Relaxed point defects in Cd2MgSe3 (Cmc21)

Each is one defect in a periodic cell, named by the atoms that it adds and removes. Nearby atoms may have rearranged, and its site needn't be the most stable one. Unless it was free, the lattice is the bulk crystal's, which may come from another functional.

One Se vacancy (Cd16Mg8Se23, charge +2), relaxed in r2SCAN+rVV10:
47
Lattice="0 7.4053 -6.9687 0 7.4053 6.9687 12.8258 0 0" pbc="T T T"
Se 6.407 8.511 -4.454
Se 12.759 4.886 -4.406
Se 10.767 8.599 -4.384
Se 4.376 4.988 -4.332
Se 8.486 4.977 -4.347
Cd 8.552 9.792 -3.552
Cd 10.638 6.143 -3.405
Mg 6.451 6.175 -3.42
Cd 2.123 5.576 -3.274
Cd 4.826 10.141 -3.282
Mg 12.32 10.173 -3.271
Se 12.755 2.582 -0.964
Se 6.432 13.64 -0.953
Se 4.376 2.487 -0.853
Se 6.439 6.251 -0.895
Se 8.493 9.854 -0.903
Se 10.74 13.521 -0.872
Se 8.488 2.451 -0.835
Se 10.733 6.145 -0.796
Se 2.087 6.16 -0.765
Se 4.331 9.837 -0.771
Se 12.823 9.94 -0.849
Se 2.098 13.509 -0.774
Cd 2.122 1.268 -0.732
Cd 10.662 1.203 -0.073
Mg 6.431 1.198 -0.045
Cd 8.538 4.934 0.028
Mg 12.806 4.938 0.012
Cd 4.333 4.981 0
Mg 6.463 8.623 0.009
Cd 10.644 8.645 0.009
Cd 8.538 12.339 -0.018
Mg 12.795 12.35 0.016
Cd 4.357 12.374 -0.008
Cd 2.117 8.667 0.063
Se 6.466 8.573 2.544
Se 0.01 4.907 2.559
Se 4.319 5.023 2.645
Se 10.694 8.67 2.634
Se 8.487 4.913 2.663
Se 2.097 8.693 2.727
Cd 4.394 9.866 3.438
Mg 12.747 9.884 3.43
Cd 2.109 6.155 3.542
Mg 6.451 6.217 3.466
Cd 10.654 6.189 3.451
Cd 8.534 9.906 3.499

One Se vacancy (Cd16Mg8Se23, charge -2), relaxed in r2SCAN+rVV10:
47
Lattice="0 7.4053 -6.9687 0 7.4053 6.9687 12.8258 0 0" pbc="T T T"
Se 0.297 5.081 -4.449
Se 6.45 8.559 -4.413
Se 8.555 4.933 -4.312
Se 4.333 4.978 -4.255
Se 10.758 8.674 -4.349
Mg 0.274 9.708 -3.862
Cd 10.849 6.117 -3.596
Mg 6.444 6.179 -3.484
Cd 2.492 6.926 -3.517
Cd 8.545 9.868 -3.5
Cd 3.959 9.275 -3.408
Se 0.125 9.956 -1.156
Se 12.7 2.619 -1.07
Se 8.421 2.422 -0.865
Se 2.083 6.15 -0.855
Se 6.346 6.217 -0.889
Se 10.724 6.172 -0.905
Se 10.774 13.529 -0.858
Se 6.405 13.639 -0.929
Se 8.493 9.828 -0.823
Se 4.366 9.905 -0.757
Se 2.111 13.743 -0.796
Se 4.087 2.32 -0.689
Mg 12.817 4.937 -0.056
Cd 10.82 8.71 -0.145
Mg 0.125 12.339 -0.064
Mg 6.294 1.234 -0.007
Cd 10.695 1.273 -0.049
Cd 8.524 4.951 -0.043
Cd 2.167 8.642 0.017
Cd 8.533 12.36 -0.014
Cd 4.209 4.844 0.076
Mg 6.387 8.611 0.065
Cd 4.228 12.402 0.059
Cd 1.665 1.312 0.758
Se 0.045 4.835 2.521
Se 10.804 8.71 2.54
Se 8.514 4.994 2.633
Se 6.333 8.502 2.637
Se 2.062 8.655 2.659
Se 4.266 4.647 2.751
Cd 10.778 6.179 3.441
Cd 8.535 9.784 3.435
Mg 0.036 10.065 3.388
Mg 6.309 6.047 3.477
Cd 2.186 6.125 3.525
Cd 4.215 9.893 3.631

One Se vacancy (Cd16Mg8Se23, charge +1, atomic moments summing to 0.3 μB), relaxed in r2SCAN+rVV10:
47
Lattice="0 7.4053 -6.9687 0 7.4053 6.9687 12.8258 0 0" pbc="T T T"
Se 0.038 4.933 -4.385
Se 6.371 8.555 -4.416
Se 4.312 5.017 -4.319
Se 8.493 4.969 -4.336
Se 10.802 8.629 -4.336
Mg 6.419 6.184 -3.473
Cd 2.143 6.261 -3.47
Cd 4.213 9.775 -3.479
Cd 8.548 9.813 -3.534
Cd 10.688 6.131 -3.448
Mg 12.733 9.947 -3.389
Se 12.784 2.57 -0.907
Se 6.42 6.248 -0.923
Se 8.496 9.843 -0.877
Se 0.031 9.93 -0.876
Se 10.751 13.523 -0.865
Se 6.424 13.644 -0.947
Se 8.493 2.439 -0.829
Se 4.368 2.489 -0.828
Se 10.742 6.144 -0.811
Se 2.084 6.188 -0.825
Se 4.298 9.831 -0.827
Se 2.098 13.521 -0.78
Cd 2.137 1.266 -0.42
Mg 6.421 1.197 -0.002
Cd 10.677 1.2 -0.025
Cd 8.53 4.947 0.011
Mg 0.009 4.953 0.018
Cd 4.299 5.002 0.017
Mg 6.42 8.631 -0.011
Cd 10.676 8.657 0.001
Cd 4.348 12.347 0.005
Cd 8.54 12.34 -0.019
Mg 12.81 12.332 0.03
Cd 2.135 8.652 0.094
Se 0.043 4.842 2.574
Se 6.421 8.55 2.552
Se 10.755 8.68 2.649
Se 4.292 4.893 2.666
Se 8.501 4.935 2.653
Se 2.097 8.678 2.738
Cd 2.137 6.153 3.517
Mg 6.404 6.153 3.465
Cd 10.697 6.161 3.451
Cd 4.342 9.894 3.454
Cd 8.533 9.876 3.488
Mg 12.818 9.928 3.475

One Se vacancy (Cd16Mg8Se23, charge -1, atomic moments summing to 0.5 μB), relaxed in r2SCAN+rVV10:
47
Lattice="0 7.4053 -6.9687 0 7.4053 6.9687 12.8258 0 0" pbc="T T T"
Se 0.246 5.046 -4.389
Se 6.4 8.562 -4.408
Se 8.534 4.933 -4.326
Se 4.284 5.026 -4.274
Se 10.76 8.66 -4.344
Cd 2.348 6.917 -3.687
Mg 0.13 9.807 -3.679
Cd 10.8 6.111 -3.553
Cd 3.917 9.402 -3.563
Mg 6.431 6.171 -3.494
Cd 8.521 9.862 -3.489
Se 0.08 9.952 -1.07
Se 2.092 6.202 -0.985
Se 8.461 2.412 -0.868
Se 0.03 2.544 -0.908
Se 10.742 6.141 -0.87
Se 6.378 6.212 -0.906
Se 4.325 9.858 -0.877
Se 10.778 13.523 -0.853
Se 6.399 13.631 -0.945
Se 8.494 9.814 -0.819
Se 2.113 13.67 -0.76
Se 4.152 2.359 -0.692
Cd 10.715 1.259 -0.054
Mg 0.048 4.954 -0.072
Cd 10.781 8.672 -0.068
Mg 6.345 1.217 -0.006
Cd 4.207 4.923 0.019
Cd 8.531 4.931 -0.024
Cd 2.158 8.637 0.028
Mg 6.364 8.612 0.02
Mg 0.081 12.326 0.002
Cd 4.271 12.332 0.037
Cd 8.533 12.353 -0.029
Cd 1.937 1.236 0.67
Se 0.081 4.848 2.514
Se 8.511 4.986 2.644
Se 6.307 8.533 2.603
Se 10.819 8.714 2.614
Se 4.248 4.707 2.692
Se 2.069 8.662 2.666
Cd 10.774 6.165 3.447
Cd 8.516 9.786 3.425
Mg 6.314 6.078 3.457
Mg 0.064 10.026 3.503
Cd 2.188 6.157 3.557
Cd 4.208 9.923 3.613

One interstitial Se atom (Cd16Mg8Se25, charge -2), loosely relaxed in r2SCAN+rVV10:
49
Lattice="0 7.4053 -6.9687 0 7.4053 6.9687 12.8258 0 0" pbc="T T T"
Se 4.456 5.064 -4.418
Se 8.34 5.104 -4.419
Se 2.133 8.419 -4.415
Se 10.676 8.438 -4.427
Se 6.396 8.743 -4.317
Cd 2.117 5.903 -3.555
Cd 10.687 5.926 -3.56
Cd 4.129 9.907 -3.508
Cd 8.669 9.888 -3.494
Mg 6.386 6.38 -3.445
Mg 12.821 9.362 -3.397
Se 12.804 2.643 -1.083
Se 2.034 13.576 -0.955
Se 10.753 13.571 -0.959
Se 2.108 6.094 -0.937
Se 10.677 6.097 -0.944
Se 6.394 6.297 -0.893
Se 4.231 9.828 -0.854
Se 12.797 9.88 -0.915
Se 6.392 13.674 -0.943
Se 8.545 9.829 -0.843
Se 4.354 2.465 -0.694
Se 8.418 2.471 -0.7
Cd 2.007 1.291 -0.116
Cd 10.763 1.293 -0.136
Mg 12.808 12.297 -0.121
Cd 4.227 12.357 -0.106
Cd 8.557 12.36 -0.104
Cd 4.272 4.995 0.044
Cd 8.521 4.998 0.046
Mg 6.386 8.72 -0.037
Mg 6.392 1.198 0.114
Mg 12.807 5.021 0.193
Cd 2.049 8.581 0.22
Cd 10.72 8.578 0.24
Se 12.787 7.286 1.665
Se 12.809 12.091 2.441
Se 6.397 8.566 2.513
Se 0.004 4.219 2.654
Se 4.253 5.029 2.69
Se 8.546 5.014 2.694
Se 2.457 8.915 2.865
Se 10.299 8.926 2.886
Cd 1.87 6.179 3.296
Cd 10.918 6.169 3.296
Mg 12.791 9.578 3.251
Mg 6.404 6.21 3.465
Cd 4.562 10.085 3.649
Cd 8.207 10.129 3.642

One interstitial Se atom (Cd16Mg8Se25, charge -1, atomic moments summing to 0.7 μB), loosely relaxed in r2SCAN+rVV10:
49
Lattice="0 7.4053 -6.9687 0 7.4053 6.9687 12.8258 0 0" pbc="T T T"
Se 4.406 5.014 -4.379
Se 8.392 5.042 -4.396
Se 2.131 8.454 -4.399
Se 10.693 8.483 -4.412
Se 6.397 8.674 -4.357
Cd 2.101 5.959 -3.51
Cd 10.704 5.978 -3.54
Mg 6.391 6.309 -3.473
Cd 4.177 9.881 -3.515
Cd 8.622 9.871 -3.528
Mg 0.009 9.442 -3.419
Se 12.811 2.66 -1.053
Se 2.08 6.13 -0.873
Se 10.67 6.127 -0.912
Se 6.384 6.273 -0.92
Se 4.258 9.846 -0.864
Se 8.499 9.856 -0.878
Se 12.797 9.909 -0.929
Se 2.039 13.577 -0.907
Se 10.753 13.57 -0.919
Se 6.388 13.67 -0.94
Se 4.342 2.466 -0.731
Se 8.45 2.455 -0.747
Cd 2.017 1.296 -0.096
Cd 10.78 1.289 -0.113
Mg 6.382 8.685 -0.062
Mg 12.811 12.307 -0.082
Cd 4.24 12.361 -0.07
Cd 8.541 12.37 -0.086
Cd 4.266 4.99 0.037
Cd 8.502 4.982 0.022
Mg 6.395 1.206 0.073
Cd 2.078 8.636 0.145
Cd 10.666 8.639 0.111
Mg 12.779 5.062 0.181
Se 12.726 7.457 1.76
Se 6.406 8.517 2.49
Se 12.815 12.108 2.477
Se 0.028 4.33 2.649
Se 4.267 4.997 2.68
Se 8.535 4.99 2.667
Se 2.454 8.81 2.814
Se 10.331 8.833 2.806
Mg 12.812 9.639 3.314
Cd 10.874 6.106 3.373
Cd 1.931 6.151 3.377
Mg 6.404 6.167 3.475
Cd 4.573 10.012 3.62
Cd 8.198 10.055 3.612

Se in place of one Mg atom (Cd16Mg7Se25, charge +2), relaxed in r2SCAN+rVV10:
48
Lattice="0 7.4053 -6.9687 0 7.4053 6.9687 12.8258 0 0" pbc="T T T"
Se 12.823 4.83 -4.457
Se 6.412 8.555 -4.427
Se 4.321 4.99 -4.312
Se 8.504 4.99 -4.313
Se 10.724 8.648 -4.325
Se 2.102 8.653 -4.315
Mg 6.413 6.188 -3.464
Se 0.009 9.892 -3.509
Cd 8.445 9.919 -3.454
Cd 2.092 6.045 -3.442
Cd 10.729 6.057 -3.444
Cd 4.39 9.927 -3.448
Se 12.819 2.528 -0.93
Se 6.412 6.256 -0.924
Se 0.004 9.912 -0.907
Se 6.413 13.645 -0.941
Se 4.332 2.44 -0.839
Se 8.486 2.439 -0.841
Se 2.074 6.121 -0.816
Se 10.748 6.113 -0.817
Se 4.344 9.86 -0.83
Se 8.485 9.858 -0.834
Se 2.108 13.546 -0.807
Se 10.718 13.538 -0.819
Cd 2.128 1.262 -0.092
Cd 10.685 1.25 -0.096
Mg 6.409 1.204 -0.018
Mg 0.001 4.891 -0.037
Cd 4.318 4.944 -0.031
Cd 8.503 4.941 -0.029
Cd 2.22 8.6 0.007
Mg 6.416 8.617 0.019
Cd 10.611 8.595 -0.01
Mg 0.001 12.397 -0.032
Cd 4.331 12.359 0.018
Cd 8.495 12.356 0.016
Se 0 4.908 2.612
Se 4.341 4.972 2.618
Se 8.48 4.968 2.618
Se 6.414 8.593 2.566
Se 2.073 8.666 2.634
Se 10.753 8.67 2.619
Cd 2.239 6.208 3.543
Mg 6.413 6.213 3.477
Cd 10.578 6.216 3.532
Mg -0.001 9.872 3.48
Cd 4.294 9.874 3.475
Cd 8.533 9.875 3.474

Se in place of one Mg atom (Cd16Mg7Se25, charge -2), relaxed in r2SCAN+rVV10:
48
Lattice="0 7.4053 -6.9687 0 7.4053 6.9687 12.8258 0 0" pbc="T T T"
Se 6.425 8.552 -4.393
Se 4.371 4.912 -4.309
Se 8.468 4.975 -4.338
Se 10.933 8.755 -4.272
Se 1.926 8.721 -4.242
Cd 2.113 6.208 -3.706
Cd 10.74 6.242 -3.705
Cd 8.667 9.747 -3.559
Mg 6.409 6.183 -3.474
Cd 4.186 9.727 -3.531
Se 0.055 11.168 -2.697
Se 0.007 2.455 -1.04
Se 2.14 6.019 -1.012
Se 10.672 6.058 -1.021
Se 6.405 6.226 -0.909
Se 8.502 9.806 -0.875
Se 6.407 13.598 -0.945
Se 4.364 2.393 -0.818
Se 8.472 2.406 -0.81
Se 4.33 9.787 -0.846
Se 10.682 13.611 -0.788
Se 2.165 13.626 -0.708
Se 0.06 9.688 -0.598
Mg 0.012 12.258 -0.272
Mg 12.808 4.861 -0.247
Mg 6.416 1.155 0.025
Cd 4.284 4.894 -0.001
Cd 8.537 4.918 -0.001
Cd 10.639 8.49 0.014
Mg 6.425 8.62 -0.005
Cd 4.297 12.286 0.015
Cd 8.536 12.306 -0.016
Cd 10.717 1.284 0.122
Cd 2.241 8.415 0.097
Cd 2.124 1.311 0.153
Se 12.736 5.538 2.159
Se 0.003 12.242 2.406
Se 6.42 8.531 2.559
Se 4.311 4.884 2.655
Se 8.466 4.91 2.65
Se 2.154 8.537 2.737
Se 10.652 8.717 2.662
Mg 0.035 9.859 3.336
Mg 6.381 6.134 3.463
Cd 10.617 6.179 3.547
Cd 4.28 9.82 3.498
Cd 8.492 9.902 3.515
Cd 2.059 5.893 3.645

Se in place of one Mg atom (Cd16Mg7Se25, charge +1, atomic moments summing to 0.6 μB), relaxed in r2SCAN+rVV10:
48
Lattice="0 7.4053 -6.9687 0 7.4053 6.9687 12.8258 0 0" pbc="T T T"
Se 12.824 4.849 -4.41
Se 6.415 8.559 -4.414
Se 4.325 4.992 -4.31
Se 8.498 4.987 -4.307
Se 2.206 8.625 -4.343
Se 10.623 8.622 -4.343
Se 0.008 9.91 -3.982
Mg 6.413 6.19 -3.458
Cd 2.102 6.079 -3.427
Cd 10.719 6.082 -3.428
Cd 4.391 9.917 -3.41
Cd 8.443 9.915 -3.411
Se -0.001 2.519 -0.904
Se 6.411 6.244 -0.913
Se 12.823 9.924 -0.925
Se 6.413 13.643 -0.928
Se 4.343 2.439 -0.848
Se 8.483 2.435 -0.847
Se 2.091 6.144 -0.804
Se 10.729 6.136 -0.805
Se 4.333 9.837 -0.794
Se 8.492 9.837 -0.794
Se 2.087 13.521 -0.797
Se 10.736 13.518 -0.802
Cd 2.149 1.235 -0.069
Cd 10.676 1.23 -0.066
Mg 0 4.918 -0.06
Mg 6.413 1.208 -0.007
Cd 4.305 4.936 -0.016
Cd 8.514 4.933 -0.017
Mg 6.413 8.609 0.029
Cd 2.107 8.66 0
Cd 10.715 8.653 -0.005
Cd 4.316 12.348 0.014
Cd 8.508 12.348 0.017
Mg 12.824 12.295 -0.005
Se 0.002 5.006 2.549
Se 4.344 4.966 2.636
Se 8.478 4.964 2.635
Se 6.412 8.581 2.575
Se 2.083 8.669 2.656
Se 10.743 8.667 2.65
Mg 6.413 6.206 3.488
Mg -0.001 9.872 3.5
Cd 4.295 9.881 3.47
Cd 8.531 9.875 3.471
Cd 2.23 6.207 3.557
Cd 10.592 6.206 3.553

Se in place of one Mg atom (Cd16Mg7Se25, charge -1, atomic moments summing to 0.6 μB), loosely relaxed in r2SCAN+rVV10:
48
Lattice="0 7.4053 -6.9687 0 7.4053 6.9687 12.8258 0 0" pbc="T T T"
Se 12.803 4.89 -4.431
Se 4.352 4.96 -4.366
Se 6.414 8.578 -4.409
Se 8.485 4.991 -4.348
Se 1.922 8.72 -4.334
Se 10.917 8.797 -4.271
Cd 2.131 6.238 -3.645
Cd 10.694 6.291 -3.611
Cd 4.166 9.766 -3.584
Cd 8.627 9.799 -3.572
Mg 6.406 6.2 -3.507
Se 12.813 10.858 -2.634
Se 0.009 2.47 -1.014
Se 2.152 6.036 -0.971
Se 6.388 13.601 -0.954
Se 10.69 6.064 -0.948
Se 6.409 6.208 -0.938
Se 4.351 9.797 -0.903
Se 8.488 9.825 -0.892
Se 4.342 2.361 -0.831
Se 8.496 2.383 -0.812
Se 2.043 13.492 -0.843
Se 10.72 13.559 -0.825
Se 0.042 9.668 -0.452
Mg 0.01 4.878 -0.205
Cd 2.103 1.193 0.049
Mg 6.419 1.156 0.01
Cd 4.31 4.863 -0.007
Cd 8.52 4.895 -0.004
Cd 10.547 8.489 0.047
Mg 6.426 8.603 -0.034
Mg 12.771 12.235 -0.041
Cd 4.257 12.291 -0.046
Cd 8.524 12.324 -0.03
Cd 10.746 1.248 0.096
Cd 2.326 8.431 0.08
Se 12.807 5.236 2.295
Se 6.434 8.559 2.532
Se 4.333 4.925 2.641
Se 8.488 4.948 2.644
Se 2.159 8.68 2.704
Se 10.675 8.704 2.68
Mg 0.003 9.893 3.392
Cd 2.136 6.142 3.478
Mg 6.406 6.169 3.455
Cd 10.675 6.181 3.49
Cd 4.35 9.889 3.499
Cd 8.504 9.912 3.516

Mg in place of one Se atom (Cd16Mg9Se23, charge +2), relaxed in r2SCAN+rVV10:
48
Lattice="0 7.4053 -6.9687 0 7.4053 6.9687 12.8258 0 0" pbc="T T T"
Mg 4.056 7.466 -5.861
Se 6.224 8.509 -4.466
Se 8.545 4.96 -4.316
Se 4.278 5.08 -4.327
Se 0.209 5.181 -4.278
Se 10.655 8.691 -4.268
Cd 3.666 9.375 -3.533
Cd 8.396 9.894 -3.506
Mg 6.475 6.139 -3.448
Cd 10.732 6.158 -3.414
Cd 2.227 6.861 -3.442
Mg 12.438 10.123 -3.228
Cd 1.928 1.388 -1.106
Se 8.597 2.557 -0.875
Se 12.608 2.721 -0.948
Se 6.333 6.151 -0.887
Se 4.222 9.626 -0.879
Se 8.36 9.866 -0.853
Se 2.094 6.177 -0.808
Se 10.715 6.24 -0.772
Se 10.745 13.549 -0.818
Se 6.315 13.683 -0.841
Se 4.337 2.361 -0.674
Se 0.023 10.046 -0.745
Se 2.249 13.627 -0.606
Cd 10.67 1.211 0.048
Mg 6.651 1.296 -0.044
Mg 6.36 8.528 0.031
Cd 10.608 8.754 -0.006
Cd 4.437 11.995 -0.002
Cd 8.512 12.366 0.01
Cd 8.525 5.038 0.069
Mg 12.808 5.061 0.068
Cd 4.223 4.949 0.186
Cd 2.05 8.593 0.213
Mg 0.023 12.472 0.16
Se 0.019 4.934 2.641
Se 6.342 8.496 2.61
Se 10.756 8.75 2.632
Se 8.451 5.012 2.716
Se 4.238 4.631 2.815
Se 2.048 8.705 2.917
Cd 8.496 9.837 3.437
Mg 12.731 10.154 3.441
Mg 6.274 6.073 3.541
Cd 10.675 6.26 3.494
Cd 4.357 9.934 3.528
Cd 2.208 6.082 3.589

Mg in place of one Se atom (Cd16Mg9Se23, charge +4), relaxed in r2SCAN+rVV10:
48
Lattice="0 7.4053 -6.9687 0 7.4053 6.9687 12.8258 0 0" pbc="T T T"
Mg 4.322 7.373 -6.204
Se 6.202 8.484 -4.578
Se 12.688 4.987 -4.385
Se 4.247 5.142 -4.371
Se 8.443 5.043 -4.327
Se 10.65 8.654 -4.317
Cd 8.478 9.893 -3.546
Mg 6.417 6.18 -3.378
Cd 10.573 6.198 -3.323
Cd 4.76 10.157 -3.24
Mg 12.292 10.171 -3.221
Cd 1.982 5.607 -3.136
Cd 1.959 1.42 -1.152
Se 12.619 2.684 -0.976
Se 8.706 2.627 -0.858
Se 6.38 6.194 -0.861
Se 8.336 9.893 -0.913
Se 10.701 13.516 -0.853
Se 4.233 9.503 -0.804
Se 12.816 10.03 -0.789
Se 6.261 13.68 -0.787
Se 4.373 2.368 -0.72
Se 10.746 6.264 -0.733
Se 2.088 6.064 -0.623
Se 2.234 13.649 -0.562
Mg 6.74 1.367 -0.184
Cd 10.702 1.152 0.011
Cd 10.566 8.783 -0.029
Cd 4.323 11.911 -0.046
Cd 8.508 12.352 0.028
Cd 4.34 4.917 0.147
Mg 12.74 4.972 0.14
Cd 8.565 5.081 0.1
Mg 6.45 8.534 0.109
Cd 1.919 8.559 0.15
Mg 12.812 12.448 0.056
Se 10.641 8.67 2.589
Se 8.361 4.996 2.724
Se 12.802 4.951 2.687
Se 6.42 8.656 2.65
Se 4.262 5.058 2.776
Se 2.029 8.762 2.852
Mg 12.595 9.989 3.418
Cd 10.58 6.217 3.477
Cd 4.347 9.946 3.475
Cd 8.568 9.979 3.481
Mg 6.354 6.298 3.582
Cd 2.061 6.183 3.658

Mg in place of one Se atom (Cd16Mg9Se23, charge -2), relaxed in r2SCAN+rVV10:
48
Lattice="0 7.4053 -6.9687 0 7.4053 6.9687 12.8258 0 0" pbc="T T T"
Se 6.286 8.664 -4.385
Se 8.401 4.978 -4.319
Se 10.817 8.719 -4.299
Se 4.057 5.202 -4.223
Cd 1.292 6.757 -4.22
Cd 3.602 9.866 -4.179
Mg 0.56 9.512 -3.857
Cd 10.682 6.168 -3.605
Mg 6.286 6.253 -3.567
Cd 8.496 9.818 -3.548
Mg 2.741 8.094 -2.25
Se 0.264 9.777 -1.112
Se 6.468 6.287 -0.971
Se 12.752 2.626 -0.947
Se 10.798 6.142 -0.919
Se 8.55 9.835 -0.858
Se 10.755 13.544 -0.914
Se 8.508 2.414 -0.847
Se 4.29 2.455 -0.761
Se 2.08 13.635 -0.779
Se 6.394 13.624 -0.85
Se 4.289 9.766 -0.683
Se 2.188 6.252 -0.533
Mg 0.04 12.203 -0.259
Cd 10.858 8.689 -0.152
Cd 8.58 4.956 -0.07
Mg 6.387 1.236 0.035
Cd 10.74 1.247 0.024
Mg 0.052 4.961 0.029
Cd 8.564 12.348 -0.01
Cd 4.412 4.953 0.089
Mg 6.445 8.642 0.056
Cd 4.205 12.317 0.1
Cd 1.932 1.377 0.555
Cd 2.151 8.728 0.567
Se 12.526 12.014 2.259
Se 10.751 8.55 2.536
Se 0.095 4.7 2.592
Se 8.507 4.956 2.601
Se 6.423 8.633 2.623
Se 4.461 5.05 2.727
Se 2.12 8.716 3.094
Cd 10.778 6.038 3.404
Cd 2.184 6.077 3.546
Cd 8.619 9.852 3.455
Mg 12.721 9.852 3.522
Mg 6.502 6.249 3.566
Cd 4.379 10.131 3.581

Mg in place of one Se atom (Cd16Mg9Se23, charge -4), relaxed in r2SCAN+rVV10:
48
Lattice="0 7.4053 -6.9687 0 7.4053 6.9687 12.8258 0 0" pbc="T T T"
Cd 1.485 8.591 -5.347
Cd 2.819 6.258 -4.537
Se 6.311 8.587 -4.457
Se 0.157 4.809 -4.34
Se 8.659 5.094 -4.26
Se 10.558 8.745 -4.243
Mg 6.41 6.195 -3.635
Cd 10.979 6.244 -3.485
Mg 12.745 9.872 -3.48
Cd 8.333 9.841 -3.433
Mg 2.425 8.264 -2.731
Se 6.401 6.256 -1.06
Se 4.136 9.587 -1.054
Se 6.408 13.666 -0.973
Se 1.977 6.281 -0.902
Se 12.794 9.977 -0.851
Se 8.462 2.427 -0.831
Se 10.738 6.176 -0.808
Se 8.375 9.878 -0.768
Se 4.163 2.399 -0.746
Se 0.112 2.489 -0.73
Se 10.758 13.58 -0.735
Se 2.107 13.675 -0.7
Cd 4.232 12.146 -0.37
Cd 4.195 4.987 -0.187
Mg 6.308 1.264 -0.029
Mg 0.009 4.918 0.012
Cd 8.494 4.969 -0.047
Mg 6.261 8.607 -0.032
Cd 10.736 1.333 0.062
Cd 10.65 8.708 0.054
Mg 0.065 12.361 0.094
Cd 8.506 12.403 0.056
Cd 2.027 8.645 0.356
Se 4.858 11.893 2.254
Cd 3.769 2.622 2.399
Se 4.416 5.319 2.48
Se 6.591 8.534 2.504
Se 8.563 4.936 2.634
Se 12.776 4.902 2.59
Se 10.774 8.709 2.731
Se 2.062 8.655 2.913
Mg 6.539 6.204 3.462
Cd 8.57 9.981 3.478
Cd 2.137 6.043 3.632
Cd 10.709 6.199 3.577
Cd 4.431 9.692 3.635
Mg 12.824 9.941 3.695

Mg in place of one Se atom (Cd16Mg9Se23, charge +3, atomic moments summing to 0.4 μB), relaxed in r2SCAN+rVV10:
48
Lattice="0 7.4053 -6.9687 0 7.4053 6.9687 12.8258 0 0" pbc="T T T"
Mg 4.247 7.363 -6.007
Se 6.286 8.49 -4.523
Se 4.337 5.066 -4.402
Se 8.531 4.993 -4.318
Se 0.068 5.102 -4.322
Se 10.65 8.688 -4.277
Cd 4.071 9.613 -3.503
Cd 8.44 9.922 -3.501
Mg 6.487 6.147 -3.413
Cd 10.677 6.192 -3.363
Cd 2.203 6.27 -3.333
Mg 12.379 10.163 -3.235
Cd 1.946 1.404 -1.025
Se 8.652 2.602 -0.881
Se 12.609 2.695 -0.931
Se 6.347 6.168 -0.879
Se 4.197 9.525 -0.857
Se 8.333 9.898 -0.863
Se 12.821 10.048 -0.772
Se 10.701 13.542 -0.835
Se 6.25 13.707 -0.805
Se 4.356 2.386 -0.692
Se 2.079 6.148 -0.722
Se 10.716 6.267 -0.746
Se 2.223 13.625 -0.589
Mg 6.687 1.363 -0.126
Cd 4.352 11.937 -0.132
Cd 10.577 8.787 -0.015
Cd 8.48 12.383 0.024
Cd 10.665 1.183 0.051
Mg 12.763 5.026 0.088
Cd 8.536 5.062 0.089
Mg 6.393 8.528 0.06
Mg 12.803 12.462 0.112
Cd 4.264 4.953 0.178
Cd 1.955 8.596 0.225
Se 6.38 8.554 2.624
Se 10.731 8.737 2.614
Se 8.419 5.025 2.725
Se 12.821 4.958 2.651
Se 4.245 4.79 2.814
Se 2.037 8.735 2.911
Cd 8.533 9.891 3.444
Cd 10.639 6.267 3.484
Cd 4.351 9.909 3.52
Mg 12.69 10.094 3.464
Cd 2.139 6.134 3.618
Mg 6.301 6.163 3.562

Mg in place of one Se atom (Cd16Mg9Se23, charge -1, atomic moments summing to 0.4 μB), relaxed in r2SCAN+rVV10:
48
Lattice="0 7.4053 -6.9687 0 7.4053 6.9687 12.8258 0 0" pbc="T T T"
Se 6.311 8.653 -4.394
Se 8.369 4.953 -4.33
Se 10.764 8.682 -4.308
Cd 3.732 9.886 -4.333
Se 4.021 5.225 -4.232
Cd 1.213 6.691 -4.11
Mg 0.38 9.52 -3.77
Cd 10.618 6.141 -3.568
Mg 6.276 6.234 -3.569
Cd 8.486 9.848 -3.512
Mg 2.819 8.071 -2.348
Se 0.233 9.798 -1.097
Se 6.467 6.29 -0.981
Se 8.538 2.414 -0.882
Se 10.808 6.115 -0.892
Se 10.751 13.528 -0.912
Se 6.386 13.621 -0.867
Se 4.375 2.507 -0.787
Se 0.027 2.566 -0.829
Se 4.25 9.783 -0.81
Se 8.559 9.825 -0.84
Se 2.053 13.68 -0.68
Se 2.178 6.256 -0.631
Mg 0.011 12.208 -0.204
Cd 8.568 4.943 -0.067
Cd 10.848 8.656 -0.112
Mg 6.44 1.228 0.023
Cd 10.734 1.224 0.008
Mg 6.412 8.658 -0.002
Cd 8.555 12.345 -0.016
Mg 0.071 4.955 0.057
Cd 4.4 5.014 0.092
Cd 4.214 12.332 0.092
Cd 2.129 1.41 0.529
Cd 2.144 8.713 0.506
Se 12.488 11.991 2.317
Se 0.131 4.702 2.623
Se 8.496 4.962 2.6
Se 10.789 8.548 2.576
Se 6.392 8.638 2.57
Se 4.406 5.076 2.742
Se 2.143 8.737 3.043
Cd 10.776 6.025 3.404
Cd 8.605 9.822 3.414
Mg 6.486 6.26 3.545
Cd 2.161 6.14 3.626
Mg 12.758 9.836 3.611
Cd 4.391 10.148 3.553
